Relaxed structures from a DFT study of SiMe3(NEt2) adsorbed on hydroxylated anatase TiO2(001), with 4.7 terminal OH per nm²

They can include metastable forms and reference structures, such as a clean host or a free molecule. Learned potentials proposed many of the starting structures, and made any amorphous part.

A slab (C7H31NO78SiTi36), relaxed in r2SCAN+rVV10 with the first 63 atoms held:
154
Lattice="11.3252 0 0 0 11.3252 0 0 0 33" pbc="T T F"
H 8.209 0.358 5
H 1.219 0.565 5.51
H 5.074 3.08 5.616
O 7.602 0.597 5.709
H 11.316 2.146 5.725
O 0.296 0.587 5.818
O 3.492 0.589 5.821
H 3.692 1.567 5.768
H 7.426 2.144 5.76
O 11.254 3.138 5.788
O 4.137 3.077 5.883
O 7.269 3.125 5.881
O 0.017 5.879 6.621
O 3.733 5.895 6.627
O 7.56 5.909 6.598
O 11.28 9.149 6.622
O 3.805 9.166 6.598
O 7.571 9.197 6.658
Ti 11.31 4.165 7.205
Ti 3.755 10.856 7.22
Ti 7.536 10.867 7.233
Ti 3.772 4.221 7.28
Ti 7.527 4.213 7.252
Ti 11.322 10.812 7.269
Ti -0.001 7.499 7.414
Ti 3.772 7.538 7.405
Ti 7.549 7.511 7.417
O 9.453 11.131 7.65
O 5.666 11.151 7.643
O 1.909 3.917 7.657
O 9.411 4.004 7.693
O 5.644 4.198 7.778
O 5.663 7.532 7.775
O 9.434 7.519 7.785
O 1.884 7.566 7.78
O 1.871 10.9 7.752
O 3.765 3.738 9.233
O 7.541 3.722 9.218
O 11.323 3.737 9.187
O 7.551 11.246 9.197
O 11.315 11.25 9.237
O 3.781 11.277 9.204
O 3.774 7.502 9.328
O 7.546 7.479 9.333
O 11.324 7.494 9.337
Ti 1.874 3.714 9.639
Ti 9.431 3.734 9.633
Ti 5.655 11.305 9.639
Ti 9.438 11.298 9.65
Ti 5.659 3.75 9.663
Ti 1.887 7.501 9.727
Ti 5.658 7.518 9.728
Ti 9.437 7.51 9.728
Ti 1.89 11.271 9.658
O 1.877 1.839 10.058
O 5.665 1.846 10.059
O 9.434 1.844 10.06
O 1.883 5.615 10.093
O 5.657 5.631 10.125
O 9.435 5.617 10.103
O 1.894 9.389 10.119
O 5.66 9.404 10.093
O 9.427 9.398 10.096
O 5.643 11.286 11.607
O 9.446 11.294 11.634
O 1.887 3.726 11.675
O 5.671 3.727 11.692
O 9.412 3.729 11.68
O 1.877 7.513 11.666
O 5.666 7.515 11.698
O 9.438 7.508 11.688
O 1.884 11.292 11.654
Ti 1.879 9.413 12.041
Ti 5.66 9.411 12.029
Ti 9.442 9.414 12.031
Ti 5.652 1.832 12.078
Ti 1.873 1.855 12.114
Ti 9.441 1.86 12.097
Ti 1.879 5.61 12.089
Ti 5.672 5.59 12.123
Ti 9.435 5.596 12.125
O 3.771 9.41 12.433
O 7.549 9.422 12.421
O 11.324 9.415 12.438
O 7.541 1.817 12.507
O 3.773 1.855 12.534
O 11.312 1.868 12.537
O 3.782 5.628 12.53
O 11.323 5.599 12.542
O 7.543 5.631 12.585
O 5.666 1.419 13.985
O 1.896 6.058 13.98
O 1.886 9.372 13.998
O 5.664 9.428 13.978
O 9.434 9.384 13.979
O 1.9 1.597 14.063
O 9.39 1.601 14.063
O 5.633 5.755 14.129
O 9.457 5.845 14.082
Ti 3.774 9.392 14.348
Ti 7.549 9.374 14.341
Ti 11.321 9.394 14.37
Ti 7.54 1.343 14.462
Ti 3.784 1.373 14.496
Ti 11.313 1.41 14.541
Ti 0.016 6.084 14.511
Ti 3.771 6.079 14.475
Ti 7.56 6.035 14.566
O 3.824 7.749 15.141
O 7.529 7.745 15.143
O 11.304 7.766 15.193
O 3.749 11.018 15.164
O 7.578 11.01 15.153
O 11.317 11.011 15.185
O 4.011 2.437 15.924
O 7.221 2.469 15.901
O 11.274 2.46 15.895
H 3.805 3.418 15.935
H 0.124 3.952 15.856
O 3.349 4.919 15.866
O 0.307 4.957 15.865
H 7.547 4.031 16.023
H 2.379 4.888 15.99
O 7.619 5.024 16.015
H 6.273 2.478 16.126
H 1.822 11.273 16.883
H 9.813 0.124 17.169
H 11.321 2.232 17.41
H 2.173 2.483 17.624
H 9.558 3.855 17.56
C 1.837 11.036 17.948
H 1.846 9.944 18.028
H 10.146 9.951 18.014
H 1.352 3.95 18.115
C 10.059 11.034 18.148
H 2.775 0.081 18.365
C 1.582 2.93 18.425
H 10.733 4.878 18.376
N 0.277 2.185 18.452
C 9.978 4.109 18.533
Si 0.339 0.367 18.808
H 9.221 11.211 18.824
H 9.179 4.539 19.138
C 10.526 2.881 19.233
H 9.722 2.157 19.381
H 3.236 3.553 19.603
C 2.356 2.921 19.726
H 2.705 1.922 19.986
H 10.931 3.119 20.218
H 1.779 3.317 20.563
C 0.409 0.133 20.657
H 0.311 10.389 20.864
H 1.344 0.469 21.106
H 10.909 0.633 21.168

A slab (C7H31NO78SiTi36), relaxed in r2SCAN+rVV10 with the first 63 atoms held:
154
Lattice="11.3252 0 0 0 11.3252 0 0 0 33" pbc="T T F"
H 8.209 0.358 5
H 1.219 0.565 5.51
H 5.074 3.08 5.616
O 7.602 0.597 5.709
H 11.316 2.146 5.725
O 0.296 0.587 5.818
O 3.492 0.589 5.821
H 3.692 1.567 5.768
H 7.426 2.144 5.76
O 11.254 3.138 5.788
O 4.137 3.077 5.883
O 7.269 3.125 5.881
O 0.017 5.879 6.621
O 3.733 5.895 6.627
O 7.56 5.909 6.598
O 11.28 9.149 6.622
O 3.805 9.166 6.598
O 7.571 9.197 6.658
Ti 11.31 4.165 7.205
Ti 3.755 10.856 7.22
Ti 7.536 10.867 7.233
Ti 3.772 4.221 7.28
Ti 7.527 4.213 7.252
Ti 11.322 10.812 7.269
Ti -0.001 7.499 7.414
Ti 3.772 7.538 7.405
Ti 7.549 7.511 7.417
O 9.453 11.131 7.65
O 5.666 11.151 7.643
O 1.909 3.917 7.657
O 9.411 4.004 7.693
O 5.644 4.198 7.778
O 5.663 7.532 7.775
O 9.434 7.519 7.785
O 1.884 7.566 7.78
O 1.871 10.9 7.752
O 3.765 3.738 9.233
O 7.541 3.722 9.218
O 11.323 3.737 9.187
O 7.551 11.246 9.197
O 11.315 11.25 9.237
O 3.781 11.277 9.204
O 3.774 7.502 9.328
O 7.546 7.479 9.333
O 11.324 7.494 9.337
Ti 1.874 3.714 9.639
Ti 9.431 3.734 9.633
Ti 5.655 11.305 9.639
Ti 9.438 11.298 9.65
Ti 5.659 3.75 9.663
Ti 1.887 7.501 9.727
Ti 5.658 7.518 9.728
Ti 9.437 7.51 9.728
Ti 1.89 11.271 9.658
O 1.877 1.839 10.058
O 5.665 1.846 10.059
O 9.434 1.844 10.06
O 1.883 5.615 10.093
O 5.657 5.631 10.125
O 9.435 5.617 10.103
O 1.894 9.389 10.119
O 5.66 9.404 10.093
O 9.427 9.398 10.096
O 5.656 11.297 11.626
O 9.42 11.281 11.606
O 1.885 3.727 11.672
O 5.642 3.731 11.692
O 9.44 3.725 11.684
O 1.874 7.513 11.667
O 5.668 7.517 11.696
O 9.434 7.506 11.692
O 1.893 11.295 11.658
Ti 1.883 9.417 12.038
Ti 5.665 9.416 12.032
Ti 9.428 9.404 12.031
Ti 5.661 1.844 12.111
Ti 9.412 1.836 12.074
Ti 1.888 1.865 12.103
Ti 1.879 5.617 12.091
Ti 5.665 5.595 12.123
Ti 9.438 5.585 12.125
O 3.772 9.411 12.429
O 7.547 9.422 12.432
O 11.319 9.418 12.433
O 0 1.825 12.516
O 7.542 1.88 12.504
O -0.001 5.601 12.545
O 3.775 5.634 12.531
O 3.756 1.839 12.563
O 7.544 5.622 12.584
O 9.44 1.369 13.954
O 5.662 1.532 14.038
O 1.893 6.053 13.987
O 1.885 9.37 13.99
O 5.658 9.417 13.98
O 9.434 9.406 13.986
O 1.851 1.699 14.108
O 5.628 5.79 14.12
O 9.46 5.827 14.088
Ti 3.772 9.405 14.345
Ti 7.547 9.378 14.364
Ti 11.32 9.392 14.353
Ti 7.56 1.348 14.497
Ti 3.775 1.41 14.536
Ti 11.308 1.377 14.457
Ti 0.016 6.082 14.516
Ti 3.767 6.095 14.481
Ti 7.556 6.033 14.557
O 3.813 7.766 15.146
O 0.036 11.039 15.145
O 7.535 7.738 15.167
O 11.296 7.769 15.169
O 3.745 11.038 15.152
O 7.535 10.973 15.21
O 7.768 2.421 15.831
O 10.859 2.536 15.842
H 9.889 2.605 15.933
H 7.661 3.948 15.888
H 0.044 4.035 15.945
O 0.311 4.997 15.911
O 3.376 4.954 15.886
O 3.876 2.421 15.993
H 3.754 3.412 16.001
O 7.594 4.955 15.958
H 2.415 4.939 16.067
H 5.725 11.133 16.932
H 9.212 0.153 17.007
H 7.264 2.119 17.313
H 5.76 4.16 17.313
H 6.219 9.664 17.754
C 5.972 10.719 17.91
H 9.184 10.041 18.01
C 9.082 11.13 18.032
H 5.102 1.886 18.178
H 8.155 3.894 18.255
N 7.173 2.048 18.377
C 5.53 3.969 18.36
H 9.209 2.516 18.493
H 4.47 4.178 18.505
H 5.08 10.76 18.539
H 9.898 0.197 18.642
Si 7.415 0.235 18.716
C 5.791 2.525 18.731
C 8.274 2.971 18.825
H 6.101 4.673 18.967
H 5.641 2.352 19.799
C 8.301 3.254 20.311
H 9.11 3.957 20.513
C 7.352 11.258 20.557
H 7.374 3.713 20.656
H 7.179 10.187 20.704
H 8.481 2.359 20.904
H 8.281 0.183 21.068
H 6.531 0.457 21.051

A slab (C7H31NO78SiTi36), relaxed in r2SCAN+rVV10 with the first 63 atoms held:
154
Lattice="11.3252 0 0 0 11.3252 0 0 0 33" pbc="T T F"
H 8.209 0.358 5
H 1.219 0.565 5.51
H 5.074 3.08 5.616
O 7.602 0.597 5.709
H 11.316 2.146 5.725
O 0.296 0.587 5.818
O 3.492 0.589 5.821
H 3.692 1.567 5.768
H 7.426 2.144 5.76
O 11.254 3.138 5.788
O 4.137 3.077 5.883
O 7.269 3.125 5.881
O 0.017 5.879 6.621
O 3.733 5.895 6.627
O 7.56 5.909 6.598
O 11.28 9.149 6.622
O 3.805 9.166 6.598
O 7.571 9.197 6.658
Ti 11.31 4.165 7.205
Ti 3.755 10.856 7.22
Ti 7.536 10.867 7.233
Ti 3.772 4.221 7.28
Ti 7.527 4.213 7.252
Ti 11.322 10.812 7.269
Ti -0.001 7.499 7.414
Ti 3.772 7.538 7.405
Ti 7.549 7.511 7.417
O 9.453 11.131 7.65
O 5.666 11.151 7.643
O 1.909 3.917 7.657
O 9.411 4.004 7.693
O 5.644 4.198 7.778
O 5.663 7.532 7.775
O 9.434 7.519 7.785
O 1.884 7.566 7.78
O 1.871 10.9 7.752
O 3.765 3.738 9.233
O 7.541 3.722 9.218
O 11.323 3.737 9.187
O 7.551 11.246 9.197
O 11.315 11.25 9.237
O 3.781 11.277 9.204
O 3.774 7.502 9.328
O 7.546 7.479 9.333
O 11.324 7.494 9.337
Ti 1.874 3.714 9.639
Ti 9.431 3.734 9.633
Ti 5.655 11.305 9.639
Ti 9.438 11.298 9.65
Ti 5.659 3.75 9.663
Ti 1.887 7.501 9.727
Ti 5.658 7.518 9.728
Ti 9.437 7.51 9.728
Ti 1.89 11.271 9.658
O 1.877 1.839 10.058
O 5.665 1.846 10.059
O 9.434 1.844 10.06
O 1.883 5.615 10.093
O 5.657 5.631 10.125
O 9.435 5.617 10.103
O 1.894 9.389 10.119
O 5.66 9.404 10.093
O 9.427 9.398 10.096
O 5.643 11.284 11.6
O 9.449 11.297 11.638
O 1.887 3.727 11.675
O 5.668 3.725 11.694
O 9.41 3.729 11.68
O 1.878 7.511 11.669
O 5.666 7.517 11.699
O 9.43 7.508 11.687
O 1.878 11.293 11.655
Ti 1.878 9.412 12.04
Ti 5.659 9.41 12.028
Ti 9.438 9.415 12.03
Ti 5.652 1.827 12.074
Ti 1.869 1.856 12.115
Ti 9.446 1.864 12.102
Ti 1.873 5.609 12.093
Ti 5.672 5.587 12.121
Ti 9.43 5.599 12.125
O 3.771 9.416 12.434
O 7.546 9.429 12.424
O 11.321 9.403 12.43
O 7.541 1.817 12.509
O 3.772 1.853 12.531
O 11.313 1.876 12.543
O 3.779 5.634 12.528
O 11.318 5.598 12.544
O 7.539 5.63 12.583
O 5.662 1.362 13.967
O 1.892 6.028 13.992
O 1.885 9.369 13.994
O 5.661 9.445 13.982
O 9.432 9.379 13.978
O 1.904 1.602 14.066
O 9.393 1.629 14.077
O 5.632 5.758 14.126
O 9.448 5.854 14.078
Ti 7.547 9.382 14.345
Ti 3.772 9.396 14.351
Ti 11.319 9.38 14.358
Ti 7.536 1.344 14.455
Ti 3.785 1.361 14.487
Ti 0.007 6.066 14.52
Ti 3.772 6.08 14.468
Ti 11.315 1.417 14.56
Ti 7.557 6.042 14.569
O 3.82 7.752 15.136
O 7.52 7.754 15.144
O 11.307 7.758 15.186
O 3.727 11.013 15.189
O 7.598 11.013 15.167
O 11.317 11.006 15.165
O 4.061 2.441 15.895
O 7.16 2.494 15.852
H 3.835 3.42 15.916
H 0.088 3.93 15.909
O 0.248 4.934 15.871
O 3.385 4.912 15.862
O 11.317 2.413 15.955
H 6.204 2.518 16.044
H 7.539 4.05 16.033
H 2.422 4.88 16.01
O 7.614 5.04 16.02
H 9.788 10.508 16.954
H 1.297 11.137 17.033
H 2.473 1.067 17.344
H 0.311 1.819 17.387
H 9.099 2.133 17.572
C 1.728 0.428 17.821
H 1.508 3.905 17.75
H 10.908 9.589 17.969
C 10.069 10.286 17.984
H 2.927 2.95 18.21
N 0.615 1.327 18.293
H 3.16 10.317 18.438
H 9.225 9.773 18.455
C 9.075 1.792 18.609
C 2.008 3.405 18.579
H 8.09 1.347 18.773
Si 10.387 0.522 18.922
C 2.36 10.9 18.897
C 1.077 2.404 19.23
H 9.153 2.668 19.255
H 2.282 4.166 19.311
H 1.651 10.196 19.337
H 0.179 2.915 19.585
H 2.806 0.166 19.698
H 1.538 1.921 20.091
C 10.615 0.203 20.746
H 0.114 10.847 20.964
H 9.7 11.062 21.122
H 10.768 1.12 21.317

A slab (C7H31NO78SiTi36), relaxed in r2SCAN+rVV10 with the first 63 atoms held:
154
Lattice="11.3252 0 0 0 11.3252 0 0 0 33" pbc="T T F"
H 8.209 0.358 5
H 1.219 0.565 5.51
H 5.074 3.08 5.616
O 7.602 0.597 5.709
H 11.316 2.146 5.725
O 0.296 0.587 5.818
O 3.492 0.589 5.821
H 3.692 1.567 5.768
H 7.426 2.144 5.76
O 11.254 3.138 5.788
O 4.137 3.077 5.883
O 7.269 3.125 5.881
O 0.017 5.879 6.621
O 3.733 5.895 6.627
O 7.56 5.909 6.598
O 11.28 9.149 6.622
O 3.805 9.166 6.598
O 7.571 9.197 6.658
Ti 11.31 4.165 7.205
Ti 3.755 10.856 7.22
Ti 7.536 10.867 7.233
Ti 3.772 4.221 7.28
Ti 7.527 4.213 7.252
Ti 11.322 10.812 7.269
Ti -0.001 7.499 7.414
Ti 3.772 7.538 7.405
Ti 7.549 7.511 7.417
O 9.453 11.131 7.65
O 5.666 11.151 7.643
O 1.909 3.917 7.657
O 9.411 4.004 7.693
O 5.644 4.198 7.778
O 5.663 7.532 7.775
O 9.434 7.519 7.785
O 1.884 7.566 7.78
O 1.871 10.9 7.752
O 3.765 3.738 9.233
O 7.541 3.722 9.218
O 11.323 3.737 9.187
O 7.551 11.246 9.197
O 11.315 11.25 9.237
O 3.781 11.277 9.204
O 3.774 7.502 9.328
O 7.546 7.479 9.333
O 11.324 7.494 9.337
Ti 1.874 3.714 9.639
Ti 9.431 3.734 9.633
Ti 5.655 11.305 9.639
Ti 9.438 11.298 9.65
Ti 5.659 3.75 9.663
Ti 1.887 7.501 9.727
Ti 5.658 7.518 9.728
Ti 9.437 7.51 9.728
Ti 1.89 11.271 9.658
O 1.877 1.839 10.058
O 5.665 1.846 10.059
O 9.434 1.844 10.06
O 1.883 5.615 10.093
O 5.657 5.631 10.125
O 9.435 5.617 10.103
O 1.894 9.389 10.119
O 5.66 9.404 10.093
O 9.427 9.398 10.096
O 5.646 11.283 11.596
O 9.445 11.297 11.637
O 1.879 3.727 11.675
O 5.67 3.727 11.693
O 9.418 3.729 11.681
O 1.875 7.513 11.671
O 5.661 7.517 11.699
O 9.434 7.51 11.688
O 1.882 11.294 11.653
Ti 1.875 9.413 12.043
Ti 5.656 9.409 12.03
Ti 9.442 9.415 12.033
Ti 5.654 1.826 12.068
Ti 1.873 1.854 12.112
Ti 9.451 1.861 12.105
Ti 1.873 5.608 12.092
Ti 5.666 5.588 12.121
Ti 9.429 5.597 12.123
O 3.768 9.424 12.438
O 7.546 9.429 12.423
O 11.322 9.423 12.442
O 7.546 1.826 12.506
O 3.775 1.861 12.525
O 3.777 5.633 12.529
O 11.316 5.608 12.541
O 11.317 1.863 12.551
O 7.536 5.635 12.581
O 5.667 1.333 13.946
O 1.89 6.021 13.992
O 1.882 9.375 13.999
O 5.661 9.428 13.981
O 9.432 9.378 13.98
O 1.913 1.593 14.064
O 9.395 1.616 14.082
O 5.628 5.752 14.127
O 9.445 5.845 14.08
Ti 7.547 9.379 14.341
Ti 7.533 1.34 14.444
Ti 3.77 9.401 14.356
Ti 11.319 9.399 14.379
Ti 3.794 1.365 14.48
Ti 0.004 6.083 14.51
Ti 3.767 6.078 14.477
Ti 0.005 1.407 14.561
Ti 7.552 6.042 14.562
O 3.816 7.747 15.133
O 7.524 7.746 15.143
O 11.301 7.76 15.185
O 3.744 11.018 15.18
O 7.587 11.011 15.156
O 11.303 11.008 15.205
O 4.132 2.484 15.841
O 7.114 2.49 15.839
H 0.135 3.946 15.848
O 0.006 2.466 15.907
H 3.866 3.45 15.899
O 3.375 4.929 15.89
O 0.249 4.962 15.88
H 6.146 2.51 15.992
H 7.458 4.047 15.983
H 2.413 4.893 16.043
O 7.594 5.032 16.022
H 9.597 0.403 16.942
H 10.931 2.432 17.406
H 8.767 3.046 17.424
H 2.185 2.559 17.529
H 9.814 4.404 17.748
C 9.182 0.496 17.945
H 8.219 1.001 17.877
H 0.699 5.345 18.087
C 9.398 3.498 18.187
H 9.001 10.811 18.316
N 10.553 2.561 18.406
C 2.137 2.387 18.606
H 2.131 1.305 18.76
C 10.148 1.195 18.878
H 11.071 0.616 18.959
H 3.062 2.775 19.039
C 0.706 5.067 19.143
H 7.8 4.501 19.153
Si 0.671 3.229 19.36
C 8.592 3.804 19.43
H 1.629 5.453 19.586
H 11.194 5.567 19.634
H 8.119 2.913 19.846
H 9.735 1.296 19.882
H 9.194 4.274 20.21
C 0.449 2.757 21.151
H 0.497 1.678 21.308
H 10.839 3.124 21.575
H 1.266 3.205 21.724

A slab (C7H31NO78SiTi36), relaxed in r2SCAN+rVV10 with the first 63 atoms held:
154
Lattice="11.3252 0 0 0 11.3252 0 0 0 33" pbc="T T F"
H 8.209 0.358 5
H 1.219 0.565 5.51
H 5.074 3.08 5.616
O 7.602 0.597 5.709
H 11.316 2.146 5.725
O 0.296 0.587 5.818
O 3.492 0.589 5.821
H 3.692 1.567 5.768
H 7.426 2.144 5.76
O 11.254 3.138 5.788
O 4.137 3.077 5.883
O 7.269 3.125 5.881
O 0.017 5.879 6.621
O 3.733 5.895 6.627
O 7.56 5.909 6.598
O 11.28 9.149 6.622
O 3.805 9.166 6.598
O 7.571 9.197 6.658
Ti 11.31 4.165 7.205
Ti 3.755 10.856 7.22
Ti 7.536 10.867 7.233
Ti 3.772 4.221 7.28
Ti 7.527 4.213 7.252
Ti 11.322 10.812 7.269
Ti -0.001 7.499 7.414
Ti 3.772 7.538 7.405
Ti 7.549 7.511 7.417
O 9.453 11.131 7.65
O 5.666 11.151 7.643
O 1.909 3.917 7.657
O 9.411 4.004 7.693
O 5.644 4.198 7.778
O 5.663 7.532 7.775
O 9.434 7.519 7.785
O 1.884 7.566 7.78
O 1.871 10.9 7.752
O 3.765 3.738 9.233
O 7.541 3.722 9.218
O 11.323 3.737 9.187
O 7.551 11.246 9.197
O 11.315 11.25 9.237
O 3.781 11.277 9.204
O 3.774 7.502 9.328
O 7.546 7.479 9.333
O 11.324 7.494 9.337
Ti 1.874 3.714 9.639
Ti 9.431 3.734 9.633
Ti 5.655 11.305 9.639
Ti 9.438 11.298 9.65
Ti 5.659 3.75 9.663
Ti 1.887 7.501 9.727
Ti 5.658 7.518 9.728
Ti 9.437 7.51 9.728
Ti 1.89 11.271 9.658
O 1.877 1.839 10.058
O 5.665 1.846 10.059
O 9.434 1.844 10.06
O 1.883 5.615 10.093
O 5.657 5.631 10.125
O 9.435 5.617 10.103
O 1.894 9.389 10.119
O 5.66 9.404 10.093
O 9.427 9.398 10.096
O 1.888 11.291 11.647
O 5.644 11.284 11.602
O 9.441 11.296 11.634
O 1.886 3.726 11.675
O 5.671 3.728 11.692
O 9.412 3.729 11.681
O 1.87 7.512 11.673
O 5.662 7.516 11.699
O 9.44 7.51 11.688
Ti 1.876 9.411 12.042
Ti 5.657 9.41 12.029
Ti 9.442 9.415 12.032
Ti 5.652 1.831 12.07
Ti 1.88 1.852 12.105
Ti 9.444 1.862 12.098
Ti 1.872 5.607 12.097
Ti 5.668 5.59 12.123
Ti 9.434 5.599 12.126
O 3.768 9.417 12.436
O 7.547 9.423 12.423
O 11.322 9.429 12.443
O 7.542 1.823 12.507
O 3.778 1.864 12.528
O 11.316 1.867 12.53
O 3.777 5.634 12.533
O 11.318 5.598 12.548
O 7.539 5.633 12.583
O 5.666 1.372 13.968
O 1.911 1.55 14.042
O 1.89 6.011 14.001
O 1.883 9.384 14
O 5.661 9.43 13.98
O 9.432 9.387 13.981
O 9.393 1.597 14.069
O 5.631 5.751 14.13
O 9.448 5.859 14.077
Ti 7.546 9.374 14.341
Ti 7.535 1.336 14.449
Ti 3.771 9.395 14.354
Ti 11.32 9.4 14.38
Ti 0.004 1.396 14.522
Ti 3.789 1.359 14.49
Ti 0.006 6.079 14.527
Ti 3.77 6.072 14.481
Ti 7.557 6.036 14.565
O 3.813 7.745 15.135
O 7.524 7.747 15.145
O 11.306 7.771 15.191
O 3.749 11.009 15.187
O 7.584 11.007 15.165
O 11.305 11.006 15.228
O 4.039 2.446 15.886
O 0.024 2.458 15.858
O 7.176 2.473 15.873
H 3.82 3.424 15.933
H 0.121 3.962 15.895
O 3.39 4.927 15.896
O 0.223 4.975 15.905
H 7.537 4.034 16.02
O 7.627 5.024 16.013
H 6.218 2.502 16.061
H 2.435 4.913 16.09
H 9.454 0.095 16.994
H 11.195 1.558 17.181
H 2.027 0.475 17.257
H 8.96 1.736 17.366
H 1.721 3.101 17.71
H 9.676 4.11 17.734
C 9.412 0.841 17.79
H 11.272 10.494 17.806
N 10.841 1.184 18.112
C 1.797 0.15 18.272
H 2.297 10.519 18.43
C 0.306 11.287 18.465
H 7.601 0.089 18.597
H 1.288 4.527 18.639
C 1.397 3.441 18.696
C 9.682 3.832 18.791
C 8.601 0.331 18.96
H 2.223 0.869 18.971
H 8.699 3.436 19.049
Si 11.088 2.691 19.178
H 2.19 3.213 19.41
H 9.826 4.758 19.356
H 9.023 10.749 19.394
H 0.068 11.01 19.493
H 8.495 1.079 19.747
C 11.107 2.116 20.951
H 0.619 1.443 21.15
H 10.187 1.617 21.255
H 11.238 2.989 21.597

A slab (C7H31NO78SiTi36), relaxed in r2SCAN+rVV10 with the first 63 atoms held:
154
Lattice="11.3252 0 0 0 11.3252 0 0 0 33" pbc="T T F"
H 8.209 0.358 5
H 1.219 0.565 5.51
H 5.074 3.08 5.616
O 7.602 0.597 5.709
H 11.316 2.146 5.725
O 0.296 0.587 5.818
O 3.492 0.589 5.821
H 3.692 1.567 5.768
H 7.426 2.144 5.76
O 11.254 3.138 5.788
O 4.137 3.077 5.883
O 7.269 3.125 5.881
O 0.017 5.879 6.621
O 3.733 5.895 6.627
O 7.56 5.909 6.598
O 11.28 9.149 6.622
O 3.805 9.166 6.598
O 7.571 9.197 6.658
Ti 11.31 4.165 7.205
Ti 3.755 10.856 7.22
Ti 7.536 10.867 7.233
Ti 3.772 4.221 7.28
Ti 7.527 4.213 7.252
Ti 11.322 10.812 7.269
Ti -0.001 7.499 7.414
Ti 3.772 7.538 7.405
Ti 7.549 7.511 7.417
O 9.453 11.131 7.65
O 5.666 11.151 7.643
O 1.909 3.917 7.657
O 9.411 4.004 7.693
O 5.644 4.198 7.778
O 5.663 7.532 7.775
O 9.434 7.519 7.785
O 1.884 7.566 7.78
O 1.871 10.9 7.752
O 3.765 3.738 9.233
O 7.541 3.722 9.218
O 11.323 3.737 9.187
O 7.551 11.246 9.197
O 11.315 11.25 9.237
O 3.781 11.277 9.204
O 3.774 7.502 9.328
O 7.546 7.479 9.333
O 11.324 7.494 9.337
Ti 1.874 3.714 9.639
Ti 9.431 3.734 9.633
Ti 5.655 11.305 9.639
Ti 9.438 11.298 9.65
Ti 5.659 3.75 9.663
Ti 1.887 7.501 9.727
Ti 5.658 7.518 9.728
Ti 9.437 7.51 9.728
Ti 1.89 11.271 9.658
O 1.877 1.839 10.058
O 5.665 1.846 10.059
O 9.434 1.844 10.06
O 1.883 5.615 10.093
O 5.657 5.631 10.125
O 9.435 5.617 10.103
O 1.894 9.389 10.119
O 5.66 9.404 10.093
O 9.427 9.398 10.096
O 5.642 11.293 11.624
O 9.43 11.285 11.626
O 1.855 3.722 11.663
O 5.691 3.723 11.682
O 9.431 3.721 11.677
O 1.906 7.515 11.674
O 5.634 7.519 11.703
O 9.443 7.509 11.692
O 1.907 11.293 11.658
Ti 5.63 9.415 12.043
Ti 9.437 9.409 12.028
Ti 5.666 1.843 12.089
Ti 1.885 1.863 12.092
Ti 9.428 1.853 12.076
Ti 1.882 5.61 12.091
Ti 5.667 5.59 12.119
Ti 9.441 5.591 12.121
Ti 1.914 9.412 12.051
O 0.01 9.4 12.43
O 7.536 9.387 12.417
O 7.556 1.791 12.492
O 11.316 1.782 12.507
O 3.768 1.866 12.521
O 3.776 5.582 12.507
O 11.321 5.611 12.527
O 3.772 9.431 12.489
O 7.548 5.636 12.559
O 5.696 1.632 14.032
O 9.424 1.664 14.043
O 1.891 5.998 13.985
O 1.892 9.407 14.021
O 5.657 9.489 14.008
O 9.433 9.457 13.971
O 1.853 1.791 14.082
O 5.639 5.714 14.103
O 9.456 5.773 14.08
Ti 0.001 9.416 14.333
Ti 7.544 9.38 14.316
Ti 3.772 9.465 14.444
Ti 0.006 1.449 14.475
Ti 7.563 1.383 14.479
Ti 3.786 1.535 14.501
Ti 7.557 6.005 14.542
Ti 0.009 6.077 14.509
Ti 3.777 6.051 14.463
O 3.859 7.723 15.01
O 7.553 7.736 15.068
O 11.259 7.779 15.108
O -0.001 11.102 15.084
O 7.564 11.055 15.103
O 3.728 11.174 15.08
O 3.895 2.574 15.919
O 0.296 5.067 15.948
O 7.596 2.402 16.036
O 11.103 2.549 15.954
H 3.752 3.56 16.023
H 0.137 4.082 16.014
O 7.575 5.007 15.992
O 3.376 5.063 15.981
H 7.577 4.018 16.08
H 2.425 5.064 16.199
H 10.217 2.516 16.342
H 1.963 8.106 16.582
H 6.984 2.078 16.714
H 5.923 8.566 16.748
H 5.651 0.001 16.776
H 1.5 9.791 16.811
H 2.035 0.762 16.96
C 2.003 8.943 17.286
H 3.86 7.268 17.39
N 3.423 9.303 17.459
C 5.341 0.319 17.771
H 5.175 1.4 17.751
C 5.687 8.31 17.781
C 2.278 0.649 18.016
H 6.199 7.375 18.013
C 4.19 8.145 17.951
H 0.212 8.266 18.261
Si 3.728 10.837 18.307
H 2.517 1.644 18.398
H 6.098 9.086 18.429
H 6.149 0.098 18.472
H 1.38 0.3 18.532
C 1.23 8.547 18.541
H 1.682 7.689 19.039
H 3.965 7.942 19.008
H 1.169 9.367 19.259
C 3.888 10.547 20.156
H 4.729 9.894 20.399
H 2.989 10.11 20.595
H 4.069 0.178 20.654
